Relaxed crystal structures

TiNBr (Pmmn), relaxed in LDA:
{"group": "Pmmn", "origin": 2, "cell": {"a": 3.305, "b": 3.882, "c": 8.086}, "sites": [["Ti", "2a", 0.25, 0.25, 0.0907], ["N", "2b", 0.25, 0.75, 0.0436], ["Br", "2b", 0.25, 0.75, 0.6672]]}

SiNCl (Pmmn), relaxed in r2SCAN+D4:
{"group": "Pmmn", "origin": 2, "cell": {"a": 3.003, "b": 3.597, "c": 7.759}, "sites": [["Si", "2a", 0.25, 0.25, 0.0926], ["N", "2b", 0.25, 0.75, 0.0551], ["Cl", "2b", 0.25, 0.75, 0.684]]}

GeNCl (Pmmn), relaxed in r2SCAN+D4:
{"group": "Pmmn", "origin": 2, "cell": {"a": 3.169, "b": 3.818, "c": 7.928}, "sites": [["Ge", "2a", 0.25, 0.25, 0.1003], ["N", "2b", 0.25, 0.75, 0.0544], ["Cl", "2b", 0.25, 0.75, 0.6725]]}

SiNCl (Pmmn), relaxed in r2SCAN+D4:
{"group": "Pmmn", "origin": 2, "cell": {"a": 3.258, "b": 3.659, "c": 8.047}, "sites": [["N", "2a", 0.25, 0.25, 0.0214], ["Si", "2b", 0.25, 0.75, 0.0786], ["Cl", "2b", 0.25, 0.75, 0.3302]]}
